Relaxed surfaces of TaNbPb (P4/nmm)

Miller indices refer to the conventional cell with roughly a = 3.4 Å, c = 11.0 Å. A slab's termination, or an adsorbate's site, needn't be the most stable one. Unless it was free, the lattice is the bulk crystal's, which may come from another functional.

A (001) slab (2 Nb, 2 Pb and 2 Ta atoms), relaxed in r2SCAN:
6
Lattice="3.4926 0 0 0 3.4926 0 0 0 22.8492" pbc="T T F"
Pb 0.873 0.873 7.413
Nb 2.619 2.619 9.192
Ta 0.873 0.873 10.619
Ta 2.619 2.619 12.23
Nb 0.873 0.873 13.658
Pb 2.619 2.619 15.436
